Relaxed surfaces of IrAsS (P213)

Miller indices refer to the conventional cell with roughly a = 5.8 Å. A slab's termination, or an adsorbate's site, needn't be the most stable one. Unless it was free, the lattice is the bulk crystal's, which may come from another functional.

A (100) slab (8 As, 8 Ir and 8 S atoms), relaxed in r2SCAN+rVV10:
24
Lattice="5.7941 0 0 0 5.7941 0 0 0 24.3682" pbc="T T F"
As 2.142 0.746 7.146
S 0.625 3.596 7.224
Ir 5.782 5.738 7.922
Ir 2.779 2.879 8.013
S 3.518 5.14 8.429
As 5.083 2.208 8.486
S 2.24 2.232 10.069
As 0.677 5.107 10.073
Ir 2.914 0.021 10.706
Ir 0.008 2.869 10.747
S 5.13 0.655 11.386
As 3.572 3.575 11.415
As 2.223 0.678 12.953
S 0.664 3.552 12.982
Ir 5.786 5.766 13.621
Ir 2.88 2.918 13.662
As 5.117 2.209 14.295
S 3.554 5.129 14.299
S 2.276 2.243 15.939
As 0.711 5.105 15.882
Ir 0.012 2.84 16.446
Ir 3.015 5.776 16.355
S 5.169 0.699 17.144
As 3.653 3.643 17.223

A (201) slab (16 As, 16 Ir and 16 S atoms), relaxed in r2SCAN+rVV10:
48
Lattice="5.7941 0 0 0 12.9561 0 0 0 24.1598" pbc="T T F"
As 3.11 1.709 7.13
As 2.153 11.219 7.159
Ir 5.739 10.334 7.694
Ir 3.125 3.917 7.758
S 3.543 9.494 7.816
S 2.164 6.102 7.935
S 5.282 4.136 8.348
S 0.669 0.915 8.505
Ir 2.895 0.03 8.809
Ir 0.021 6.384 8.95
As 5.151 12.081 9.14
As 0.706 8.738 9.245
As 3.53 6.771 9.707
As 2.282 3.489 9.9
Ir 0.04 2.576 10.107
Ir 2.919 9.098 10.129
S 3.619 1.69 10.44
S 2.283 11.378 10.535
S 5.136 9.362 11.006
S 0.609 6.073 11.125
Ir 0.061 11.639 11.437
Ir 2.866 5.202 11.477
As 5.109 4.253 11.737
As 0.711 0.993 11.829
As 3.608 11.963 12.33
As 2.212 8.703 12.423
Ir 2.958 1.317 12.723
Ir 5.763 7.754 12.683
S 3.506 6.883 13.035
S 2.239 3.594 13.153
S 5.18 1.579 13.625
S 0.721 11.266 13.72
Ir 0.022 3.858 14.031
Ir 2.937 10.38 14.053
As 5.179 9.467 14.26
As 0.633 6.185 14.453
As 3.603 4.218 14.915
As 2.254 0.875 15.02
Ir 2.918 6.572 15.21
Ir 5.792 12.926 15.351
S 3.566 12.041 15.654
S 2.385 8.82 15.811
S 5.061 6.854 16.224
S 0.646 3.462 16.344
Ir 0.228 9.039 16.402
Ir 2.842 2.623 16.466
As 5.05 1.737 17.001
As 0.213 11.248 17.03

A (302) slab (28 As, 28 Ir and 28 S atoms), relaxed in r2SCAN+rVV10:
84
Lattice="5.7941 0 0 0 20.891 0 0 0 25.9454" pbc="T T F"
As 2.113 18.599 7.143
As 3.157 1.107 7.471
S 3.524 16.823 7.505
Ir 5.708 17.66 7.504
S 5.541 11.48 7.577
Ir 5.731 13.563 8.334
Ir 3.13 3.211 8.387
As 2.264 10.537 8.663
S 0.649 0.159 8.761
S 2.144 5.344 8.81
As 0.67 15.854 8.826
S 5.294 3.331 8.977
Ir 5.726 9.705 9.013
As 3.486 13.876 8.996
Ir 2.874 20.149 8.956
S 3.61 8.712 9.116
As 5.134 19.204 9.17
Ir 2.896 16.111 9.745
Ir 0.027 5.495 9.867
As 0.697 7.815 10.385
S 0.656 12.99 10.382
As 2.273 2.526 10.458
Ir 2.851 12.079 10.52
S 2.25 18.325 10.464
Ir 0.03 1.593 10.562
As 3.531 5.786 10.655
S 5.129 16.265 10.682
S 3.604 0.679 10.78
As 5.091 11.134 10.76
Ir 2.917 8.042 11.329
Ir 0.027 18.466 11.393
S 0.604 4.936 11.977
S 2.26 10.263 12.016
As 2.219 15.412 11.969
Ir 5.776 14.462 12.142
As 0.69 20.702 12.073
Ir 2.857 4.028 12.225
S 5.139 8.202 12.23
S 3.549 13.561 12.327
As 3.58 18.67 12.312
As 5.102 3.062 12.383
Ir 0.039 10.414 12.946
Ir 2.936 0.031 12.999
As 2.205 7.383 13.562
As 0.683 12.667 13.634
S 0.652 17.776 13.619
S 2.242 2.244 13.715
Ir 5.754 6.418 13.72
Ir 2.879 16.874 13.804
S 5.157 0.182 13.929
As 3.587 10.634 13.872
S 3.501 5.51 13.968
As 5.116 15.924 13.976
Ir 0.02 2.403 14.616
Ir 2.924 12.871 14.552
S 0.707 9.767 15.165
As 2.194 20.203 15.186
As 0.634 4.659 15.29
S 2.232 15.071 15.263
Ir 2.927 8.853 15.383
Ir 5.748 19.258 15.426
As 5.17 7.92 15.487
S 5.147 13.012 15.482
As 3.594 2.631 15.56
S 3.553 18.346 15.564
Ir 2.924 4.951 16.078
Ir 5.793 15.225 16.201
S 0.713 1.733 16.829
As 2.237 12.132 16.775
Ir 2.829 0.74 16.933
As 0.589 17.46 16.95
S 2.396 7.114 16.968
Ir 5.772 11.188 16.99
S 5.041 5.101 17.136
As 3.567 15.483 17.12
S 3.547 10.286 17.185
As 5.161 20.799 17.282
Ir 0.233 7.235 17.558
Ir 2.834 17.773 17.612
Ir 2.811 13.677 18.442
S 0.626 14.513 18.44
S 2.643 19.856 18.369
As 0.26 9.339 18.474
As 5.01 12.737 18.802

A (211) slab (20 As, 20 Ir and 20 S atoms), relaxed in r2SCAN+rVV10 with the first 18 atoms held:
60
Lattice="8.1941 0 0 0 10.0357 0 0 0 26.1962" pbc="T T F"
S 1.124 2.05 11.275
As 3.138 4.626 11.37
Ir 0 0.012 11.891
Ir 4.125 0.012 11.94
S 5.022 5.395 12.458
As 7.105 7.971 12.552
As 0 4.626 13.032
Ir 2.049 3.311 13.106
Ir 6.117 3.357 13.123
S 2.049 7.23 13.106
As 2.049 9.538 13.106
S 4.097 2.05 13.221
S 5.221 8.741 13.64
As 7.235 1.281 13.735
Ir 0.028 6.702 14.305
Ir 4.097 6.702 14.256
S 0.925 2.05 14.823
As 3.008 4.626 14.918
Ir 8.152 6.675 7.349
S 4.328 1.558 7.742
As 7.064 4.648 7.765
S 2.041 3.916 8.327
As 2.026 6.225 8.339
As 0.003 1.256 8.376
Ir 6.053 0.04 8.5
Ir 2.209 0.12 8.526
S 4.087 8.78 8.507
S 5.189 5.357 8.878
As 7.216 7.985 9.015
Ir 0.013 3.342 9.53
Ir 4.031 3.349 9.53
S 0.972 8.785 10.058
As 3.035 1.352 10.312
As 4.107 7.946 10.64
S 6.158 0.533 10.732
As 6.123 2.865 10.687
Ir 6.156 6.647 10.749
Ir 2.027 6.711 10.739
S 0.01 5.398 10.851
As 4.078 1.304 15.439
As 6.139 6.16 15.441
Ir 2.004 0.018 15.493
S 6.148 3.879 15.452
Ir 6.108 10.013 15.488
S 8.162 8.739 15.578
S 1.119 5.418 15.976
As 3.201 8.027 16.081
Ir 0.077 3.413 16.638
Ir 4.111 3.373 16.682
As 7.052 1.366 17.278
S 5.024 8.705 17.269
Ir 2.078 6.609 17.626
As 8.166 7.838 17.73
S 2.026 0.521 17.809
Ir 6.063 6.587 17.754
S 4.038 5.442 17.945
As 2.052 2.874 18.023
S 5.489 2.613 18.472
As 7.139 4.5 18.554
Ir 0.111 10.016 18.73

A (110) slab (12 As, 12 Ir and 12 S atoms), relaxed in r2SCAN+rVV10:
36
Lattice="5.7941 0 0 0 8.1941 0 0 0 26.81" pbc="T T F"
S 5.046 6.1 7.325
S 3.7 3.19 8.329
Ir 5.784 4.179 8.347
As 2.323 4.995 8.35
Ir 5.678 7.998 8.467
As 3.399 0.024 9.068
As 0.72 2 9.3
Ir 2.947 2.066 10.316
As 5.109 5.206 10.388
Ir 2.853 6.179 10.358
S 0.639 7.092 10.355
S 5.171 2.034 11.233
S 2.257 4.094 11.463
Ir 5.788 -0.001 12.356
As 2.236 0.967 12.363
Ir 0.038 4.056 12.381
S 3.556 7.282 12.379
As 3.589 4.099 13.332
As 0.692 6.143 13.478
As 5.133 1.081 14.447
S 0.659 2.96 14.431
Ir 2.935 6.187 14.429
Ir 2.891 2.049 14.454
S 5.154 6.149 15.347
S 2.274 0.015 15.577
As 2.212 5.037 16.422
S 3.536 3.151 16.455
Ir 5.75 4.063 16.452
Ir 0.05 8.177 16.494
As 3.617 0.049 17.51
As 0.502 2.024 17.742
Ir 2.781 2.245 18.343
As 5.22 5.248 18.46
Ir 2.887 6.064 18.463
S 0.803 7.053 18.481
S 2.149 4.142 19.484

A (111) slab (32 As, 32 Ir and 32 S atoms), relaxed in r2SCAN+rVV10 with the first 34 atoms held:
96
Lattice="8.1941 0 0 0 14.1927 0 0 0 27.701" pbc="T T F"
As 4.097 2.365 12.072
As 0 9.462 12.072
Ir 0 0 12.535
Ir 4.097 7.096 12.535
Ir 6.174 3.532 12.581
Ir 2.049 3.581 12.581
Ir 8.166 7.08 12.581
Ir 2.077 10.628 12.581
Ir 6.146 10.677 12.581
Ir 4.069 14.176 12.581
S 0 4.731 13.109
S 4.097 11.827 13.109
As 6.146 0.075 13.85
As 1.089 1.737 13.85
As 5.057 5.285 13.85
As 2.049 7.171 13.85
As 5.186 8.833 13.85
As 0.96 12.381 13.85
S 2.973 0.649 14.62
S 6.146 2.251 14.62
S 3.172 4.197 14.62
S 7.07 7.745 14.62
S 2.049 9.347 14.62
S 7.269 11.293 14.62
As 0 4.731 15.417
As 4.097 11.827 15.417
Ir 8.166 2.349 15.926
Ir 4.097 2.365 15.88
Ir 2.077 5.897 15.926
Ir 6.146 5.946 15.926
Ir 4.069 9.445 15.926
Ir 0 9.462 15.88
Ir 2.049 13.043 15.926
Ir 6.174 12.994 15.926
As 1.407 2.465 7.243
As 1.426 11.632 7.24
As 5.438 14.106 7.207
S 7.326 2.991 7.79
S 6.077 11.901 7.822
S 2.066 4.605 7.895
S 2.943 10.067 7.885
S 3.145 13.589 7.889
S 7.814 6.935 8.133
As 4.124 7.08 8.769
As 0.024 0.01 8.906
Ir 6.183 1.128 9.164
Ir 2.033 1.164 9.203
Ir 0.011 4.766 9.214
Ir 0.029 11.882 9.166
Ir 3.989 4.735 9.342
Ir 2.035 8.301 9.314
Ir 4.112 11.784 9.253
Ir 6.223 8.186 9.367
S 4.105 2.347 9.681
S 8.191 9.524 9.743
As 0.945 2.94 10.498
As 6.143 4.805 10.473
As 1.088 6.467 10.525
As 5.069 9.983 10.5
As 2.073 11.877 10.518
As 5.175 13.541 10.51
S 3.152 8.912 11.245
S 7.269 1.85 11.283
S 3.006 5.374 11.28
S 6.138 6.994 11.282
S 7.058 12.476 11.291
S 2.071 14.055 11.295
S 0.006 14.19 16.435
S 4.09 7.098 16.457
As 5.072 0.565 17.219
As 2.048 2.44 17.193
As 5.138 4.125 17.18
As 0.998 7.679 17.157
As 6.146 9.461 17.194
As 1.078 11.209 17.216
S 7.024 3.042 17.941
S 7.326 6.543 17.904
S 6.131 11.674 17.905
S 2.009 4.593 18.016
S 3.007 10.173 18.016
S 3.186 13.648 18.042
As 4.036 7.126 18.803
As 0.047 14.147 18.764
Ir 8.074 4.668 19.127
Ir 2.016 8.48 19.133
Ir 4.243 11.894 19.055
Ir 2.103 1.174 19.202
Ir 6.267 1.269 19.242
Ir 4.046 4.713 19.204
Ir 6.282 8.037 19.195
Ir 7.919 11.771 19.189
S 4.093 2.376 19.826
S 8.149 9.445 19.818
As 0.285 2.488 20.241
As 6.07 5.549 20.207
As 5.874 13.267 20.267
